Relaxed surfaces of InAlSn4Na2 (P21)

Miller indices refer to the conventional cell with roughly a = 6.4 Å, b = 11.3 Å, c = 6.3 Å, beta = 90.2°. A slab's termination, or an adsorbate's site, needn't be the most stable one. Unless it was free, the lattice is the bulk crystal's, which may come from another functional.

A (110) slab (4 Al, 4 In, 8 Na and 16 Sn atoms), relaxed in r2SCAN+rVV10 with the first 12 atoms held:
32
Lattice="6.2329 0 0 -0.0318 12.9574 0 0 0 24.9095" pbc="T T F"
Al 3.186 1.508 11.002
Sn 1.127 3.322 11.105
Al 2.952 8.113 11.222
Sn 0.984 10.008 11.167
Na 5.165 5.737 11.313
Na 4.111 11.254 11.899
Na 0.972 0.235 13.01
Na 1.995 5.723 13.547
Sn 3.999 1.408 13.631
In 6.036 3.37 13.658
Sn 4.126 8.123 13.711
In 0.07 9.975 13.878
Na 0.947 9.963 7.573
Sn 3.915 4.733 7.715
Sn 3.884 10.968 7.718
Na 1.849 2.404 8.029
In 5.975 6.556 8.459
In 5.721 0.032 8.556
Sn 5.084 2.67 9.416
Sn 4.974 9.009 9.575
Sn 2.066 12.291 9.68
Sn 2.156 5.792 9.873
Sn 5.071 5.711 15.084
Sn 5.005 12.181 15.232
Sn 1.941 2.411 15.451
Sn 2.052 8.823 15.613
Al 2.549 11.419 16.174
Al 2.714 4.877 16.312
Na 4.944 2.484 16.753
Na 5.045 9.093 16.867
Sn 0.814 6.643 17.113
Sn 0.833 0.279 17.15

A (110) slab (8 Al, 8 In, 16 Na and 32 Sn atoms), relaxed in r2SCAN+rVV10 with the first 22 atoms held:
64
Lattice="12.4658 0 0 -0.0318 12.9574 0 0 0 26.0205" pbc="T T F"
Sn 5.122 5.73 11.089
Sn 11.355 5.73 11.089
Sn 4.979 12.158 11.3
Sn 11.211 12.158 11.3
Sn 1.98 2.583 11.439
Sn 8.213 2.583 11.439
Sn 2.107 9.012 11.684
Sn 8.34 9.012 11.684
Al 3.154 4.73 12.699
Al 9.387 4.73 12.699
Sn 1.096 6.543 12.802
Sn 7.328 6.543 12.802
Sn 0.984 0.272 12.864
Sn 7.217 0.272 12.864
Al 2.92 11.335 12.919
Al 9.153 11.335 12.919
Na 5.133 8.958 13.01
Na 11.366 8.958 13.01
Na 4.111 1.517 13.596
Na 10.344 1.517 13.596
Na 0.941 3.456 14.707
Na 7.174 3.456 14.707
Na 3.103 10.823 8.931
Na 9.439 10.886 8.905
Na 0.876 7.283 9.018
Na 0.696 0.336 9.055
Na 6.952 0.365 9.111
Na 3.013 4.496 9.107
Sn 3.763 1.162 9.495
Sn 9.99 1.161 9.521
Sn 3.935 7.845 9.596
Sn 10.275 8.01 9.627
Na 8.136 5.711 9.722
In 0.018 10.051 9.861
In 6.123 9.79 10.003
In 11.939 3.185 10.078
In 5.729 3.133 10.165
Na 7.838 9.274 15.121
Na 1.464 9.502 15.184
Sn 3.986 4.597 15.275
Sn 10.269 4.587 15.286
In 12.36 6.545 15.426
In 6.039 6.565 15.39
Sn 10.405 11.167 15.367
Sn 4.167 11.294 15.427
In 0.131 0.156 15.597
In 6.435 0.252 15.687
Sn 4.658 2.3 16.829
Sn 11.201 8.764 16.778
Sn 5.002 8.858 16.755
Sn 11.263 2.374 16.879
Sn 8.201 5.588 17.027
Sn 1.953 5.467 17.139
Sn 8.289 11.735 17.307
Sn 2.088 11.915 17.34
Al 8.909 1.329 17.679
Al 2.634 7.965 17.812
Al 2.261 1.552 17.95
Al 8.822 8.041 17.937
Sn 7.047 3.204 18.064
Na 11.316 12.188 18.607
Sn 0.78 9.709 18.743
Sn 0.629 3.54 18.865
Sn 6.879 9.743 18.853

A (110) slab (8 Al, 8 In, 16 Na and 32 Sn atoms), relaxed in r2SCAN+rVV10 with the first 22 atoms held:
64
Lattice="12.4658 0 0 -0.0318 12.9574 0 0 0 26.0205" pbc="T T F"
Sn 5.122 5.73 11.089
Sn 11.355 5.73 11.089
Sn 4.979 12.158 11.3
Sn 11.211 12.158 11.3
Sn 1.98 2.583 11.439
Sn 8.213 2.583 11.439
Sn 2.107 9.012 11.684
Sn 8.34 9.012 11.684
Al 3.154 4.73 12.699
Al 9.387 4.73 12.699
Sn 1.096 6.543 12.802
Sn 7.328 6.543 12.802
Sn 0.984 0.272 12.864
Sn 7.217 0.272 12.864
Al 2.92 11.335 12.919
Al 9.153 11.335 12.919
Na 5.133 8.958 13.01
Na 11.366 8.958 13.01
Na 4.111 1.517 13.596
Na 10.344 1.517 13.596
Na 0.941 3.456 14.707
Na 7.174 3.456 14.707
Na 3.124 10.83 8.928
Na 9.395 10.876 8.909
Na 0.892 7.268 9.039
Na 0.695 0.344 9.057
Na 6.947 0.338 9.087
Na 3.026 4.495 9.096
Sn 3.76 1.166 9.498
Sn 9.986 1.166 9.517
Sn 3.959 7.863 9.598
Sn 10.269 8.004 9.634
Na 8.121 5.716 9.715
In 6.165 9.835 9.939
In 0.012 10.043 9.875
In 11.94 3.184 10.084
In 5.735 3.135 10.157
Na 7.84 9.274 15.125
Na 1.467 9.497 15.182
Sn 3.991 4.595 15.272
Sn 10.271 4.589 15.289
In 12.36 6.55 15.427
In 6.052 6.557 15.395
Sn 10.407 11.174 15.367
Sn 4.166 11.275 15.422
In 0.142 0.157 15.601
In 6.423 0.233 15.681
Sn 4.679 2.298 16.82
Sn 4.995 8.845 16.752
Sn 11.193 8.769 16.781
Sn 11.26 2.373 16.883
Sn 8.203 5.572 17.044
Sn 1.957 5.46 17.133
Sn 8.289 11.739 17.306
Sn 2.098 11.907 17.344
Al 8.892 1.339 17.675
Al 2.632 7.957 17.811
Al 2.281 1.549 17.924
Al 8.817 8.026 17.936
Sn 7.039 3.21 18.122
Na 11.319 12.196 18.603
Sn 0.779 9.705 18.736
Sn 6.879 9.736 18.841
Sn 0.643 3.523 18.855

A (120) slab (6 Al, 6 In, 12 Na and 24 Sn atoms), relaxed in r2SCAN+rVV10 with the first 18 atoms held:
48
Lattice="6.2329 0 0 -0.0635 17.1206 0 0 0 27.5878" pbc="T T F"
In 0.101 0.838 11.648
Al 3.154 9.017 11.701
Sn 4.094 16.154 12.097
Sn 5.01 3.334 12.187
Na 1.963 13.832 12.727
Sn 0.984 4.859 13.314
Sn 2.138 0.487 13.579
Na 4.111 6.275 13.599
In 6.005 11.645 13.601
Al 2.952 3.086 13.986
Na 0.941 8.47 14.015
Sn 5.09 14.312 14.09
Sn 3.967 9.783 14.218
Na 5.165 0.87 14.85
Sn 1.064 15.64 15.443
Sn 1.948 11.452 15.451
In 0.07 5.714 15.887
Al 3.122 13.893 15.939
Sn 3.932 11.003 7.522
In 5.983 12.913 7.865
Na 1.848 8.923 8.603
Sn 5.272 15.59 8.633
Sn 1.144 0.347 8.963
Na 4.108 1.465 9.157
Sn 2.237 12.744 9.225
Na 0.951 3.579 9.738
Sn 3.928 4.643 9.806
Sn 5.097 9.611 9.833
Al 2.781 15.422 9.752
In 5.721 6.826 9.853
Na 4.888 12.987 10.956
Sn 2.078 6.511 11.147
Sn 1.153 10.859 11.182
Sn 4.179 3.833 16.342
Sn 5.056 8.265 16.459
Na 1.71 1.822 16.715
Al 2.583 7.878 17.604
Sn 0.868 9.98 17.759
Sn 2.11 5.224 17.858
Na 4.086 11.095 17.921
In 5.902 16.42 17.889
Sn 5.211 2.049 18.394
Na 0.921 13.241 18.466
Sn 4.093 14.265 18.514
Na 5.079 5.754 19.02
Sn 2.263 16.301 19.134
Al 2.877 1.761 19.685
Sn 0.939 3.608 20.01

A (130) slab (8 Al, 8 In, 16 Na and 32 Sn atoms), relaxed in r2SCAN+rVV10 with the first 28 atoms held:
64
Lattice="6.2329 0 0 -0.0953 22.4012 0 0 0 26.6514" pbc="T T F"
In 0.07 14.228 10.801
Sn 4.979 16.781 10.858
Sn 4.031 1.095 11.631
Sn 4.126 12.541 11.583
Sn 1.127 7.079 11.726
Sn 0.952 18.491 11.676
Na 4.079 19.936 11.688
Na 0.909 22.17 11.681
Sn 2.012 2.968 12.526
Al 3.186 5.458 12.544
Na 1.995 10.38 12.641
Al 2.92 16.877 12.671
Sn 2.107 14.248 12.763
In 6.036 8.398 13.913
Sn 5.122 11.108 13.889
Na 5.133 14.865 13.938
In 0.038 19.818 14.04
Sn 4.947 22.371 14.097
Sn 4.094 18.131 14.822
Sn 1.015 1.68 14.916
Na 4.142 3.124 14.927
Na 0.972 5.359 14.92
Sn 3.999 6.685 14.871
Sn 1.096 12.669 14.966
Sn 1.98 8.558 15.766
Al 3.154 11.047 15.784
Al 2.983 0.066 15.911
Na 1.963 15.97 15.88
In 6.013 8.53 7.949
Sn 5.444 0.014 8.098
Na 4.182 3.127 8.089
In 5.833 19.633 8.058
Sn 4.012 6.538 8.157
Sn 5.316 11.26 8.198
Na 4.098 14.314 8.244
Sn 3.936 17.569 8.236
Sn 1.137 13.152 8.312
Sn 1.25 1.861 8.404
Na 0.969 16.506 8.421
Na 1.145 5.29 8.508
Sn 2.158 19.674 9.25
Al 2.949 22.335 9.288
Sn 2.224 8.56 9.427
Al 2.873 11.29 9.416
Sn 5.101 5.585 10.679
In 6.065 2.904 10.756
Na 4.943 9.176 11.027
Sn 2.058 19.841 15.964
Sn 5.202 16.775 17.191
In 6.047 13.98 17.271
In 6.185 2.928 17.357
Sn 5.229 5.657 17.353
Sn 4.281 0.9 18.2
Na 4.19 8.738 18.227
Sn 4.166 11.998 18.191
Na 4.298 19.905 18.208
Sn 0.961 7.622 18.339
Al 2.774 5.646 18.407
Na 0.999 10.969 18.437
Sn 0.991 18.645 18.403
Sn 2.463 2.975 18.609
Sn 2.363 14.119 18.64
Na 1 22.151 18.555
Al 2.918 16.744 18.692
